Relaxed crystal structures

GdWB3 (P21/m), relaxed in r2SCAN:
{"group": "P2_1/m", "cell": {"a": 5.484, "b": 3.159, "c": 6.867, "beta": 103.02}, "sites": [["Gd", "2e", 0.1694, 0.25, 0.2053], ["W", "2e", 0.3149, 0.25, 0.7177], ["B", "2e", 0.5817, 0.25, 0.0271], ["B", "2e", 0.5877, 0.25, 0.5058], ["B", "2e", 0.9169, 0.25, 0.5069]]}

GdCr2B6 (Immm), relaxed in r2SCAN:
{"group": "Immm", "cell": {"a": 6.504, "b": 8.28, "c": 3.064}, "sites": [["Gd", "2a", 0, 0, 0], ["Cr", "4h", 0, 0.3448, 0.5], ["B", "4f", 0.3594, 0, 0.5], ["B", "8n", 0.2372, 0.3034, 0]]}

GdCoB2 (Pnma), relaxed in r2SCAN:
{"group": "Pnma", "cell": {"a": 5.794, "b": 5.264, "c": 6.132}, "sites": [["Gd", "4c", 0.0038, 0.25, 0.6548], ["Co", "4c", 0.1845, 0.25, 0.182], ["B", "8d", 0.3782, 0.0895, 0.4559]]}

GdRe3B2 (P6/mmm), relaxed in r2SCAN:
{"group": "P6/mmm", "cell": {"a": 5.507, "c": 3.173}, "sites": [["Gd", "1a", 0, 0, 0], ["Re", "3g", 0.5, 0, 0.5], ["B", "2c", "1/3", "2/3", 0]]}

Gd2Co5B4 (Fmmm), relaxed in r2SCAN:
{"group": "Fmmm", "cell": {"a": 5.058, "b": 9.339, "c": 10.566}, "sites": [["Gd", "8i", 0, 0, 0.144], ["Co", "8e", 0.25, 0.25, 0], ["Co", "4b", 0, 0, 0.5], ["Co", "8f", 0.25, 0.25, 0.25], ["B", "16m", 0, 0.339, 0.1294]]}

Gd3Co8B6 (Fmmm), relaxed in r2SCAN:
{"group": "Fmmm", "cell": {"a": 5.06, "b": 8.971, "c": 16.641}, "sites": [["Gd", "4a", 0, 0, 0], ["Gd", "8i", 0, 0, 0.1795], ["Co", "16j", 0.25, 0.25, 0.0873], ["Co", "8i", 0, 0, 0.4159], ["Co", "8f", 0.25, 0.25, 0.25], ["B", "8h", 0, 0.3313, 0], ["B", "16m", 0, 0.3391, 0.1705]]}
